Relaxed point defects in Na3S2Se (P321)

Each is one defect in a periodic cell, named by the atoms that it adds and removes. Nearby atoms may have rearranged, and its site needn't be the most stable one. Unless it was free, the lattice is the bulk crystal's, which may come from another functional.

One Na vacancy (Na35S24Se12, charge -1), loosely relaxed in r2SCAN+rVV10:
71
Lattice="0 0 10.8853 11.4954 6.6369 0 0 13.2738 0" pbc="T T T"
Na 5.136 4.29 0.003
Na 1.376 10.979 0.002
Na 9.067 15.589 0.026
S 7.837 13.237 1.047
S 11.463 6.627 1.061
S 3.84 6.692 1.06
S 7.675 8.756 1.514
S 0.093 8.907 1.549
Se 3.93 11.245 1.513
S 3.665 2.421 1.606
Se 11.463 11.077 1.607
Se 7.616 17.561 1.657
Na 6.276 15.078 2.421
Na 6.51 11.305 2.621
Na 2.395 13.339 2.638
Na 2.624 4.674 2.748
Na 6.196 6.625 2.719
Na 2.691 8.749 2.668
Na 10.33 8.672 2.727
Na 10.012 13.258 2.74
Na 10.311 17.885 2.725
Se 7.663 8.933 3.796
S 3.793 11.021 3.809
Se 11.466 15.472 3.827
Se 3.848 2.239 3.884
S 0.054 4.401 3.899
S 7.7 4.549 3.929
S 3.847 6.649 4.372
S 0.034 13.283 4.37
S 7.626 13.305 4.364
Na 1.168 6.637 5.439
Na 8.856 6.643 5.439
Na 5.184 8.984 5.42
Na 1.385 10.964 5.393
Na 4.95 13.27 5.438
Na 8.941 15.6 5.387
Na 1.383 2.304 5.476
Na 5.186 4.29 5.452
Na 8.932 10.963 5.486
S 3.838 6.623 6.503
S 7.624 13.247 6.499
S 0.027 13.258 6.506
S 7.682 8.727 6.952
S 0.038 8.874 6.976
Se 3.842 11.035 6.996
Se 11.449 11.072 7.043
S 3.779 2.251 7.068
Se 7.65 17.613 7.084
Na 2.624 8.6 8.127
Na 10.019 13.289 8.124
Na 2.69 4.519 8.203
Na 6.192 6.639 8.163
Na 10.319 8.662 8.153
Na 2.394 13.215 8.245
Na 10.334 17.869 8.157
Na 6.509 15.238 8.251
Na 6.302 11.457 8.429
Se 7.634 8.977 9.229
S 0.108 4.37 9.328
S 3.683 10.853 9.273
Se 11.474 15.463 9.27
S 7.69 4.508 9.37
Se 3.931 15.311 9.367
S 3.848 6.587 9.816
S 11.47 6.64 9.816
S 7.838 13.301 9.814
Na 9.07 10.953 10.841
Na 1.368 2.294 10.875
Na 1.161 6.636 10.883
Na 8.79 6.631 10.881
Na 5.148 8.993 10.88

One interstitial Se atom (Na36S24Se13, charge +2), loosely relaxed in r2SCAN+rVV10:
73
Lattice="0 0 10.8853 11.4954 6.6369 0 0 13.2738 0" pbc="T T T"
Na 1.096 6.627 0.024
Na 9.05 15.644 0.014
Na 5.181 4.389 0.149
Na 5.204 8.794 0.166
Na 1.096 10.837 0.194
Na 5.465 13.675 0.442
S 0.037 13.276 0.863
S 3.785 6.601 1.107
S 7.906 13.265 1.127
S 7.67 8.824 1.53
Se 7.713 4.456 1.612
Se 11.474 11.035 1.599
S 11.456 15.41 1.591
S 3.884 2.317 1.717
Se 3.819 10.933 1.794
Na 10.275 8.637 2.607
Na 6.568 11.244 2.733
Na 2.375 13.316 2.71
Na 10.304 17.896 2.688
Na 2.616 4.613 2.799
Na 6.168 6.631 2.751
Na 2.567 8.541 2.799
Na 10.076 13.254 2.788
Na 6.619 15.376 2.89
Se 7.629 8.87 3.81
S -0.001 4.439 3.876
S 7.653 4.469 3.895
Se 11.443 15.52 3.866
Se 3.885 15.452 3.985
S 3.813 11.025 4.057
S 11.458 6.66 4.167
S 3.819 6.622 4.406
S 7.672 13.277 4.38
Na 1.204 2.345 5.297
Na 5.222 4.391 5.413
Na 1.119 6.634 5.441
Na 8.719 6.661 5.377
Na 1.241 10.951 5.37
Na 9.009 10.952 5.359
Na 5.182 8.897 5.462
Na 5.047 13.201 5.468
Na 9.005 15.638 5.459
S 11.343 6.627 6.276
S 3.819 6.592 6.52
S 7.712 13.337 6.492
S 7.594 8.848 6.976
S 0.034 8.869 7.001
Se 11.45 11.045 7.014
S 3.758 2.215 7.113
Se 7.63 4.419 7.074
Se 3.822 11.023 7.297
Na 1.965 13.356 7.824
Na 2.579 4.653 8.142
Na 2.606 8.512 8.122
Na 10.169 8.742 8.08
Na 6.813 11.33 8.066
Na 10.277 17.874 8.102
Na 6.119 6.619 8.179
Na 10.072 13.318 8.161
Na 6.559 15.257 8.164
S 0.001 4.44 9.295
S 7.474 4.363 9.345
Se 0.038 8.928 9.277
Se 7.482 8.906 9.251
Se 3.817 15.225 9.326
S 4.391 11.318 9.45
S 11.22 6.74 9.666
S 3.778 6.594 9.872
S 7.803 13.312 9.89
Se 3.06 12.863 10.364
Na 8.683 6.652 10.809
Na 1.206 2.394 10.876
Na 9.027 10.907 10.881

One interstitial Se atom (Na36S24Se13, charge -2, atomic moments summing to 1.4 μB), relaxed in r2SCAN+rVV10:
73
Lattice="0 0 10.8853 11.4954 6.6369 0 0 13.2738 0" pbc="T T T"
Na 1.33 2.318 0.032
Na 5.198 4.366 0.002
Na 1.147 6.633 0.004
S 7.865 13.237 1.012
S 3.826 6.651 1.056
S 0.035 13.254 1.072
S 7.695 8.741 1.23
Se 7.718 17.697 1.317
S 0.037 8.779 1.536
Se 3.74 11.072 1.494
Se 11.46 11.012 1.598
S 3.781 2.319 1.65
Na 6.236 10.418 2.634
Na 2.649 4.639 2.723
Na 6.456 6.636 2.728
Na 2.619 8.625 2.686
Na 10.136 8.651 2.684
Se 6.491 13.105 2.731
Na 2.376 13.295 2.721
Na 10.046 13.254 2.717
Na 6.414 15.846 2.835
Na 10.138 17.903 2.767
S 3.728 10.946 3.779
Se 11.456 15.529 3.812
Se 3.791 2.214 3.937
S 0.056 4.481 3.88
S 7.692 4.512 4.188
Se 7.74 8.832 4.177
S 3.811 6.647 4.374
S 0.037 13.286 4.381
S 7.871 13.411 4.421
Na 1.296 2.322 5.444
Na 1.143 6.636 5.412
Na 1.321 10.953 5.407
Na 5.181 4.393 5.476
Na 8.861 6.642 5.498
Na 5.189 8.893 5.486
Na 8.873 11.035 5.548
Na 8.991 15.662 5.518
Na 5.198 13.419 5.657
S 3.792 6.648 6.507
S 0.028 13.246 6.514
Se 7.658 4.464 6.842
S 7.647 8.822 6.825
Se 3.845 11.134 6.948
S 0.075 8.821 6.977
Se 11.457 11.006 7.036
S 3.796 2.282 7.086
S 7.651 13.3 7.063
Na 10.158 8.64 8.135
Na 2.661 8.669 8.132
Na 6.52 10.998 8.125
Na 2.661 4.597 8.177
Na 6.337 6.635 8.172
Na 2.334 13.273 8.164
Na 10.155 13.275 8.16
Na 6.503 15.571 8.214
Na 10.148 17.916 8.202
S 3.808 10.986 9.233
S 0.072 4.453 9.322
S 7.651 13.269 9.252
Se 11.473 15.552 9.26
Se 3.842 15.415 9.372
S 7.65 4.457 9.526
Se 7.677 8.819 9.49
S 0.025 0.018 9.824
S 3.787 6.628 9.809
Na 5.205 13.154 10.671
Na 8.852 6.603 10.848
Na 5.181 8.886 10.799
Na 8.956 10.942 10.827
Na 8.91 15.56 10.775
Na 1.281 10.946 10.881

One interstitial Se atom (Na36S24Se13, charge -4), loosely relaxed in r2SCAN+rVV10:
73
Lattice="0 0 10.8853 11.4954 6.6369 0 0 13.2738 0" pbc="T T T"
Na 1.385 2.289 0.047
Na 5.19 4.341 0.004
Na 1.165 6.64 0
S 7.823 13.333 1.026
S 3.827 6.663 1.054
S 0.036 13.238 1.077
S 7.702 8.723 1.305
Se 3.816 11.094 1.299
Se 7.707 17.707 1.382
S 3.847 2.268 1.451
S 0.049 8.759 1.536
Se 11.461 10.992 1.584
Na 2.728 4.552 2.698
Na 6.421 6.609 2.732
Na 10.168 8.634 2.677
Na 2.687 8.845 2.721
Na 5.995 10.17 2.719
Se 6.504 12.828 2.731
Na 2.582 13.241 2.728
Na 10.023 13.277 2.726
Na 6.425 15.651 2.768
Na 10.163 17.918 2.758
Se 11.456 15.571 3.823
S 0.08 4.539 3.867
Se 3.83 2.25 3.985
S 7.684 4.468 4.096
S 3.817 11.049 4.108
Se 7.778 8.762 4.156
S 0.044 0.032 4.386
S 3.836 6.694 4.361
S 7.825 13.39 4.418
Na 1.365 2.302 5.439
Na 5.187 4.348 5.438
Na 1.183 6.668 5.408
Na 1.36 10.981 5.425
Na 8.86 6.596 5.488
Na 5.212 8.929 5.547
Na 8.953 15.638 5.514
Na 8.812 11.033 5.557
Na 5.093 13.342 5.575
S 3.814 6.641 6.497
S 0.026 13.236 6.522
Se 3.828 11.076 6.816
S 3.803 2.26 6.884
Se 7.658 4.453 6.862
S 7.668 8.809 6.862
S 0.051 8.779 6.983
Se 11.447 10.991 7.014
S 7.621 13.29 7.048
Na 2.692 4.534 8.137
Na 10.181 8.644 8.142
Na 6.333 6.64 8.175
Na 2.704 8.814 8.163
Na 6.368 11.028 8.167
Na 2.491 13.254 8.162
Na 10.108 13.275 8.162
Na 6.386 15.545 8.163
Na 10.153 17.935 8.211
S 0.052 4.509 9.306
S 7.615 13.285 9.274
Se 11.452 15.581 9.272
Se 3.807 2.237 9.427
S 7.633 4.474 9.497
Se 7.677 8.83 9.493
S 3.801 11.061 9.462
S 0.007 0.046 9.828
S 3.795 6.662 9.804
Na 5.105 13.296 10.748
Na 8.872 15.603 10.743
Na 5.154 8.95 10.768
Na 8.829 6.613 10.864
Na 1.35 10.993 10.85
Na 8.863 10.996 10.867

One interstitial Se atom (Na36S24Se13, charge -3, atomic moments summing to 2.1 μB), relaxed in r2SCAN+rVV10:
73
Lattice="0 0 10.8853 11.4954 6.6369 0 0 13.2738 0" pbc="T T T"
Na 1.337 2.312 0.014
Na 1.172 6.603 0.023
Na 5.198 8.877 0.007
Na 1.329 10.957 0.012
S 3.843 6.575 1.072
S 7.78 13.099 1.07
S 0.053 13.24 1.058
S 3.807 2.223 1.289
S 7.693 8.782 1.321
Se 7.78 17.727 1.263
S 0.064 8.736 1.552
Se 3.811 11.021 1.568
Se 11.457 10.989 1.617
Na 6.516 10.902 2.624
Na 2.682 4.415 2.717
Na 6.443 6.636 2.698
Na 2.667 8.601 2.72
Na 10.169 8.621 2.675
Na 10.03 13.25 2.711
Na 2.513 13.39 2.694
Na 5.97 16.369 2.734
Se 6.512 13.71 2.776
Na 10.155 17.897 2.77
Se 11.462 15.524 3.832
S 0.033 4.485 3.896
S 3.82 10.921 3.851
Se 7.712 8.843 4.052
S 7.699 4.533 4.176
Se 3.79 15.46 4.194
S 3.816 6.584 4.376
S 7.881 13.217 4.431
S 0.037 13.291 4.357
Na 1.155 6.616 5.42
Na 5.2 8.882 5.431
Na 1.345 10.968 5.394
Na 1.301 2.314 5.459
Na 8.832 6.664 5.466
Na 8.905 15.571 5.466
Na 5.168 4.34 5.559
Na 8.897 10.94 5.582
Na 5.171 13.33 5.648
S 3.795 6.622 6.511
S 0.011 13.235 6.491
Se 7.682 4.441 6.844
S 7.628 8.797 6.84
S 3.79 2.231 6.852
S 0.068 8.789 6.998
Se 3.805 11.085 7.014
Se 11.46 10.988 7.061
S 7.641 13.273 7.09
Na 10.163 8.607 8.11
Na 2.403 13.386 8.139
Na 2.714 4.465 8.165
Na 6.319 6.615 8.158
Na 2.663 8.654 8.161
Na 6.476 10.992 8.156
Na 10.135 13.278 8.167
Na 6.358 15.533 8.171
Na 10.178 17.909 8.187
S 0.049 4.473 9.34
S 3.806 10.979 9.3
S 7.625 13.259 9.273
Se 11.464 15.549 9.288
S 7.671 4.448 9.463
Se 7.667 8.798 9.46
Se 3.816 15.467 9.534
S 0.027 0.022 9.807
S 3.802 6.619 9.822
Na 5.214 4.345 10.781
Na 8.867 6.643 10.835
Na 8.969 10.899 10.801
Na 5.132 13.243 10.754
Na 8.82 15.464 10.757

One interstitial Se atom (Na36S24Se13, charge -5, atomic moments summing to 2 μB), loosely relaxed in r2SCAN+rVV10:
73
Lattice="0 0 10.8853 11.4954 6.6369 0 0 13.2738 0" pbc="T T T"
Na 1.356 2.311 0.039
Na 5.197 4.345 0.002
Na 1.155 6.686 0.025
S 7.788 13.367 1.027
S 3.813 6.672 1.059
S 0.042 13.281 1.06
S 7.71 8.718 1.287
Se 3.807 11.09 1.293
S 3.831 2.274 1.379
Se 7.695 4.442 1.413
S 11.478 15.486 1.395
Se 11.433 11.046 1.595
Na 2.727 4.513 2.696
Na 6.409 6.607 2.749
Na 10.184 8.648 2.682
Na 2.539 8.866 2.706
Na 5.974 10.132 2.703
Se 6.508 12.795 2.738
Na 2.625 13.294 2.724
Na 10.066 13.396 2.694
Na 6.366 15.631 2.747
Na 10.251 17.749 2.717
S 0.075 4.483 3.876
Se 11.483 15.494 4.012
Se 3.829 2.257 4.067
S 7.69 4.45 4.072
S 3.824 11.049 4.112
Se 7.775 8.772 4.169
S 3.857 6.681 4.362
S 0.047 13.287 4.366
S 7.833 13.379 4.408
Na 1.349 2.316 5.436
Na 5.198 4.351 5.446
Na 1.163 6.681 5.431
Na 1.323 10.955 5.429
Na 8.87 6.574 5.471
Na 8.992 15.648 5.504
Na 5.194 8.922 5.555
Na 8.829 11.051 5.561
Na 5.115 13.361 5.577
S 3.806 6.646 6.5
S 0.025 13.282 6.505
S 3.802 2.265 6.831
S 0.012 8.857 6.816
Se 3.828 11.083 6.812
Se 7.661 4.457 6.889
S 7.663 8.816 6.861
Se 11.433 11.03 7.033
S 7.631 13.284 7.046
Na 2.715 4.495 8.144
Na 10.189 8.652 8.146
Na 2.553 8.822 8.14
Na 10.168 13.396 8.135
Na 6.334 6.644 8.189
Na 6.37 11.03 8.165
Na 2.508 13.3 8.163
Na 6.356 15.53 8.175
Na 10.26 17.749 8.159
S 0.054 4.465 9.317
S 7.634 13.266 9.266
Se 3.808 2.239 9.5
S 7.655 4.459 9.484
Se 7.684 8.835 9.512
Se 0.002 8.866 9.474
S 3.806 11.059 9.462
S 0.013 0.026 9.807
S 3.819 6.644 9.806
Na 5.134 8.933 10.747
Na 5.114 13.301 10.746
Na 8.958 15.63 10.795
Na 8.868 6.574 10.854
Na 1.299 10.961 10.869
Na 8.864 11.043 10.854

One interstitial S atom (Na36S25Se12, charge -2, atomic moments summing to 1.4 μB), loosely relaxed in r2SCAN+rVV10:
73
Lattice="0 0 10.8853 11.4954 6.6369 0 0 13.2738 0" pbc="T T T"
Na 1.335 2.313 0.03
Na 1.154 6.635 0.01
Na 1.298 10.956 0.001
S 3.829 6.633 1.063
S 7.846 13.21 1.073
S 0.028 13.252 1.066
S 7.682 8.756 1.268
Se 7.715 17.709 1.308
S 0.068 8.786 1.543
Se 3.785 11.094 1.525
S 3.797 2.292 1.626
Se 11.473 10.996 1.605
Na 6.366 10.632 2.63
Na 2.661 4.617 2.736
Na 6.431 6.632 2.719
Na 10.137 8.64 2.684
Na 2.66 8.651 2.7
S 6.618 13.243 2.72
Na 2.357 13.281 2.718
Na 10.092 13.272 2.719
Na 6.401 15.861 2.802
Na 10.135 17.907 2.76
S 3.791 10.977 3.812
Se 11.476 15.551 3.822
S 0.069 4.477 3.886
Se 3.801 15.455 3.915
Se 7.716 8.827 4.136
S 7.681 4.508 4.173
S 0.025 0.018 4.379
S 3.818 6.636 4.378
S 7.849 13.341 4.362
Na 1.304 2.317 5.44
Na 1.15 6.636 5.416
Na 1.328 10.958 5.414
Na 5.178 4.378 5.473
Na 8.829 6.656 5.491
Na 5.188 8.903 5.467
Na 8.962 15.622 5.506
Na 8.869 11 5.564
Na 5.18 13.341 5.587
S 3.798 6.642 6.51
S 0.018 13.247 6.511
Se 7.659 4.46 6.835
S 7.631 8.815 6.833
S 0.067 8.8 6.985
Se 11.458 10.988 7.044
Se 3.818 11.118 6.981
S 3.791 2.277 7.059
S 7.61 13.279 7.076
Na 10.151 8.634 8.137
Na 2.659 8.667 8.149
Na 6.48 10.974 8.14
Na 2.664 4.6 8.171
Na 6.325 6.634 8.166
Na 2.326 13.271 8.164
Na 10.138 13.26 8.161
Na 6.484 15.573 8.187
Na 10.149 17.909 8.195
S 7.616 13.264 9.242
S 0.073 4.457 9.33
S 3.798 10.99 9.268
Se 3.825 15.424 9.347
Se 11.461 15.552 9.271
S 7.636 4.456 9.502
Se 7.664 8.81 9.49
S 0.017 0.023 9.819
S 3.794 6.624 9.817
Na 5.188 13.202 10.726
Na 8.832 6.612 10.842
Na 5.18 8.891 10.847
Na 8.96 10.923 10.825
Na 8.875 15.544 10.76
Na 5.193 4.36 10.869

One interstitial S atom (Na36S25Se12, charge -4, atomic moments summing to 1.4 μB), relaxed in r2SCAN+rVV10:
73
Lattice="0 0 10.8853 11.4954 6.6369 0 0 13.2738 0" pbc="T T T"
Na 1.324 2.306 0.002
S 0 -0.001 1.021
S 3.774 6.612 1.008
S 7.64 13.25 1.017
S 7.636 8.797 1.273
S 11.474 15.502 1.3
S 3.782 2.212 1.353
Se 7.644 4.449 1.393
Se 3.793 11.017 1.584
Se 11.415 11.059 1.613
Na 6.518 10.996 2.542
Na 10.013 13.441 2.523
Na 10.099 8.626 2.63
Na 6.311 15.562 2.622
Na 10.235 17.758 2.63
Na 2.673 4.472 2.673
Na 6.275 6.654 2.656
Na 2.487 8.658 2.655
Na 2.401 13.386 2.693
S 7.391 13.298 3.739
S 11.488 11.011 3.884
S 3.768 11.105 3.867
Se 11.47 15.488 3.937
Se 3.783 2.222 4.024
S 7.6 4.485 3.964
Se 7.578 8.805 3.979
S 3.747 6.646 4.317
S 11.441 6.629 4.325
Na 1.303 2.31 5.422
Na 5.15 4.321 5.401
Na 1.061 6.649 5.41
Na 8.745 6.63 5.384
Na 5.134 8.92 5.415
Na 9.061 10.638 5.428
Na 1.26 10.942 5.416
Na 4.993 13.303 5.417
S 8.618 13.301 5.386
Na 9.101 15.96 5.381
S 3.748 6.617 6.451
S 11.464 6.644 6.46
S 3.768 2.215 6.788
S 7.601 8.79 6.799
S 11.453 15.5 6.809
Se 7.598 4.48 6.881
Se 3.773 11.013 7.024
S 7.369 13.265 7.019
Se 11.413 11.082 7.082
Na 2.683 4.471 8.094
Na 6.278 6.665 8.137
Na 10.128 8.621 8.129
Na 2.468 8.662 8.082
Na 2.398 13.384 8.103
Na 6.472 10.979 8.194
Na 10.019 13.401 8.195
Na 6.34 15.537 8.202
Na 10.203 17.769 8.161
S 3.792 11.101 9.309
S 0.01 4.376 9.364
Se 11.461 15.502 9.434
Se 3.787 2.212 9.453
S 7.623 4.438 9.461
Se 7.638 8.799 9.483
S 7.645 13.245 9.731
S 3.771 6.649 9.758
S 11.472 6.625 9.773
Na 5.144 4.321 10.847
Na 8.794 6.597 10.832
Na 1.308 10.953 10.846
Na 8.924 10.963 10.848
Na 8.92 15.577 10.83
Na 1.108 6.641 10.857
Na 5.141 8.905 10.857
Na 5.004 13.305 10.867

One interstitial S atom (Na36S25Se12, charge -1, atomic moments summing to 0.7 μB), loosely relaxed in r2SCAN+rVV10:
73
Lattice="0 0 10.8853 11.4954 6.6369 0 0 13.2738 0" pbc="T T T"
Na 1.325 2.314 0.032
Na 5.032 4.343 0.019
Na 1.151 6.626 0.013
S 3.826 6.638 1.067
S 7.809 13.136 1.067
S 0.043 13.252 1.071
Se 7.739 17.672 1.145
S 7.678 8.742 1.258
S 0.013 8.778 1.535
Se 3.785 11.079 1.525
S 3.803 2.308 1.639
Se 11.473 11.001 1.608
Na 6.384 10.642 2.608
Na 2.629 4.623 2.749
Na 6.364 6.715 2.707
Na 2.639 8.656 2.694
Na 10.139 8.676 2.7
Na 10.057 13.247 2.72
Na 2.393 13.271 2.723
S 6.569 13.26 2.703
Na 10.204 17.917 2.73
Na 6.407 15.873 2.825
S 3.791 10.974 3.81
Se 11.449 15.552 3.814
S 0.031 4.478 3.892
Se 3.809 15.458 3.922
Se 7.704 8.83 4.143
S 7.65 4.537 4.334
S 7.801 13.371 4.348
S 3.813 6.642 4.377
S 0.032 13.284 4.374
Na 1.299 2.313 5.439
Na 1.153 6.631 5.416
Na 5.177 8.934 5.449
Na 1.343 10.956 5.41
Na 5.025 4.363 5.501
Na 8.929 6.762 5.486
Na 8.882 11.022 5.542
Na 5.178 13.321 5.59
Na 9.056 15.469 5.56
S 3.81 6.649 6.51
S 0.03 13.241 6.508
Se 7.691 17.708 6.627
S 7.645 8.821 6.783
S 0.068 8.8 6.981
Se 11.469 10.985 7.043
Se 3.826 11.122 6.979
S 3.806 2.279 7.072
S 7.637 13.29 7.067
Na 6.313 6.693 8.139
Na 2.673 8.676 8.143
Na 10.148 8.657 8.134
Na 6.505 10.975 8.129
Na 2.634 4.603 8.186
Na 10.163 13.248 8.165
Na 2.334 13.267 8.166
Na 6.473 15.556 8.184
Na 10.192 17.919 8.186
S 7.639 13.289 9.24
S 0.055 4.449 9.332
S 3.813 10.998 9.264
Se 11.468 15.563 9.261
Se 3.829 15.417 9.356
Se 7.658 8.801 9.506
S 7.616 4.459 9.738
S 0.021 0.014 9.823
S 3.794 6.624 9.818
Na 5.182 13.164 10.707
Na 5.165 8.904 10.837
Na 8.981 10.905 10.82
Na 8.962 15.38 10.781
Na 8.928 6.724 10.88
Na 1.314 10.954 10.881

One interstitial S atom (Na36S25Se12, charge -3, atomic moments summing to 2.1 μB), loosely relaxed in r2SCAN+rVV10:
73
Lattice="0 0 10.8853 11.4954 6.6369 0 0 13.2738 0" pbc="T T T"
Na 1.343 2.276 0.036
Na 1.16 6.653 0.012
S 3.824 6.653 1.061
S 0.027 13.245 1.073
S 7.895 13.295 1.066
S 7.683 8.78 1.295
Se 3.782 11.072 1.278
Se 7.699 17.718 1.346
S 0.051 8.785 1.543
S 3.833 2.296 1.592
Se 11.485 10.994 1.605
Na 2.687 4.633 2.72
Na 6.423 6.651 2.727
Na 10.156 8.648 2.682
Na 2.729 8.835 2.738
Na 6.096 10.477 2.69
Na 2.488 13.138 2.748
S 6.667 13.059 2.693
Na 10.109 13.274 2.73
Na 10.155 17.909 2.745
Na 6.475 15.723 2.812
Se 11.492 15.558 3.82
S 0.094 4.498 3.888
Se 3.816 15.474 3.878
S 7.684 4.504 4.132
Se 7.741 8.843 4.13
S 3.813 11.043 4.136
S 7.848 13.385 4.342
S 0.025 0.028 4.38
S 3.835 6.665 4.373
Na 1.333 2.303 5.437
Na 5.179 4.372 5.444
Na 1.177 6.663 5.422
Na 1.339 10.961 5.423
Na 8.823 6.657 5.484
Na 5.201 8.927 5.503
Na 5.132 13.246 5.525
Na 8.975 15.645 5.487
Na 8.822 11.03 5.581
S 3.802 6.637 6.509
S 0.018 13.245 6.516
Se 7.653 4.456 6.843
Se 3.804 11.054 6.799
S 7.646 8.818 6.865
S 3.789 2.266 7.029
S 0.036 8.786 6.983
Se 11.446 10.994 7.036
S 7.601 13.26 7.068
Na 10.166 8.632 8.137
Na 2.655 4.597 8.163
Na 6.318 6.641 8.168
Na 2.716 8.796 8.165
Na 6.322 10.991 8.165
Na 2.408 13.11 8.191
Na 10.124 13.268 8.161
Na 6.452 15.545 8.165
Na 10.153 17.916 8.187
S 7.61 13.259 9.231
S 0.058 4.475 9.327
Se 3.791 15.432 9.315
Se 11.464 15.552 9.266
S 7.627 4.466 9.483
Se 7.667 8.833 9.471
S 3.788 11.022 9.497
S 3.793 6.636 9.811
S 11.491 6.661 9.823
Na 5.156 13.186 10.726
Na 8.888 15.599 10.746
Na 5.167 8.923 10.818
Na 8.91 10.962 10.839
Na 5.186 4.363 10.87
Na 8.815 6.631 10.855
Na 1.307 10.957 10.87

One interstitial S atom (Na36S25Se12, charge -5, atomic moments summing to 3.4 μB), relaxed in r2SCAN+rVV10:
73
Lattice="0 0 10.8853 11.4954 6.6369 0 0 13.2738 0" pbc="T T T"
S 3.785 6.641 1.023
S 11.483 6.635 1.018
S 7.648 13.255 1.047
S 3.782 2.224 1.349
S 7.629 8.807 1.294
S 11.474 15.501 1.31
Se 7.642 4.451 1.355
Se 11.453 11.053 1.398
Se 3.784 11.072 1.574
Na 6.516 11.022 2.54
Na 10.192 8.773 2.631
Na 10.112 13.304 2.577
Na 6.317 15.583 2.615
Na 2.535 4.454 2.698
Na 6.266 6.603 2.666
Na 2.477 8.657 2.66
Na 2.378 13.405 2.674
Na 10.196 17.757 2.652
S 7.358 13.317 3.76
Se 7.574 8.795 3.93
S 3.759 11.028 3.856
Se 11.453 15.502 3.937
Se 3.784 2.208 4.015
S 7.604 4.468 3.989
S 11.459 11.042 3.981
S 3.748 6.63 4.33
S 11.446 6.639 4.324
Na 1.295 2.358 5.405
Na 5.138 4.326 5.41
Na 1.021 6.63 5.391
Na 8.754 6.643 5.388
Na 5.136 8.918 5.413
Na 9.158 10.525 5.409
Na 1.24 10.95 5.412
S 8.605 13.158 5.386
Na 5.018 13.318 5.44
Na 9.048 15.843 5.394
S 3.759 6.643 6.465
S 11.449 6.656 6.46
S 3.783 2.224 6.786
Se 7.609 4.479 6.844
S 7.585 8.804 6.834
S 11.453 15.513 6.805
Se 11.469 11.066 6.885
Se 3.77 11.072 7.016
S 7.397 13.329 7.042
Na 2.546 4.454 8.129
Na 6.266 6.62 8.144
Na 2.465 8.658 8.081
Na 2.372 13.409 8.083
Na 10.238 8.789 8.181
Na 6.484 11.037 8.196
Na 10.112 13.256 8.23
Na 6.352 15.587 8.219
Na 10.181 17.759 8.156
S 3.795 11.024 9.3
Se 3.786 2.202 9.446
Se 7.639 8.807 9.441
Se 11.454 15.497 9.417
S 7.627 4.454 9.495
S 11.463 11.046 9.492
S 3.775 6.634 9.771
S 7.643 13.248 9.757
S 11.48 19.895 9.768
Na 1.097 6.62 10.836
Na 8.808 6.623 10.835
Na 1.28 10.944 10.837
Na 8.97 10.968 10.838
Na 8.937 15.568 10.835
Na 1.296 2.341 10.855
Na 5.129 4.334 10.853
Na 5.141 8.898 10.851
Na 5.016 13.323 10.884

Na in place of one Se atom (Na37S24Se11, charge +1), relaxed in r2SCAN+rVV10:
72
Lattice="0 0 10.8853 11.4954 6.6369 0 0 13.2738 0" pbc="T T T"
Na 5.165 4.306 0.004
Na 8.806 6.646 0.004
Na 9.02 15.6 0.002
S 3.748 6.571 1.076
S 11.476 6.738 1.072
S 7.755 13.238 1.074
Na 0.044 4.404 1.372
S 3.597 2.363 1.52
S 7.897 8.964 1.525
S 11.475 15.221 1.517
Se 7.656 4.422 1.592
Se 3.829 11.059 1.602
Na 6.16 6.606 2.725
Na 2.667 8.655 2.737
Na 6.499 11.259 2.739
Na 2.33 13.275 2.734
Na 6.54 15.304 2.729
Na 10.299 17.914 2.725
Na 2.716 4.635 3.001
Na 10.316 8.61 2.993
Na 9.963 13.298 2.985
Se 7.606 8.835 3.794
Se 0.012 8.907 3.786
Se 3.883 15.452 3.787
S 0.001 4.425 3.949
S 7.669 4.432 3.881
S 3.835 11.07 3.887
S 3.875 6.679 4.418
S 0.012 13.219 4.414
S 7.615 13.293 4.417
Na 5.186 4.303 5.446
Na 8.794 6.632 5.445
Na 5.176 8.976 5.441
Na 1.35 10.945 5.437
Na 4.972 13.269 5.44
Na 9.012 15.617 5.442
Na 1.304 2.367 5.467
Na 1.128 6.586 5.47
Na 9.065 10.958 5.468
S 3.818 6.628 6.538
S 11.492 6.656 6.534
S 7.682 13.261 6.537
S 3.767 2.235 6.937
S 0.005 8.785 6.936
S 7.719 8.884 6.944
Se 3.829 11.057 7.036
Se 7.658 17.693 7.037
Se 0 4.424 7.312
Na 6.158 6.585 8.142
Na 2.674 8.688 8.105
Na 6.466 11.243 8.108
Na 2.358 13.25 8.099
Na 6.548 15.308 8.144
Na 10.289 17.921 8.14
Na 2.73 4.586 8.164
Na 10.269 8.617 8.168
Na 9.995 13.344 8.167
Se 7.567 8.782 9.225
Se 3.942 15.442 9.218
Se 11.49 15.605 9.217
S 7.672 4.43 9.323
S 3.838 11.069 9.323
S 0 4.423 9.663
S 3.87 6.633 9.834
S 7.652 13.312 9.832
S 11.473 19.875 9.829
Na 1.483 2.075 10.609
Na 1.286 6.882 10.619
Na 8.725 10.949 10.623
Na 5.151 8.957 10.867
Na 1.352 10.971 10.863
Na 4.994 13.262 10.865
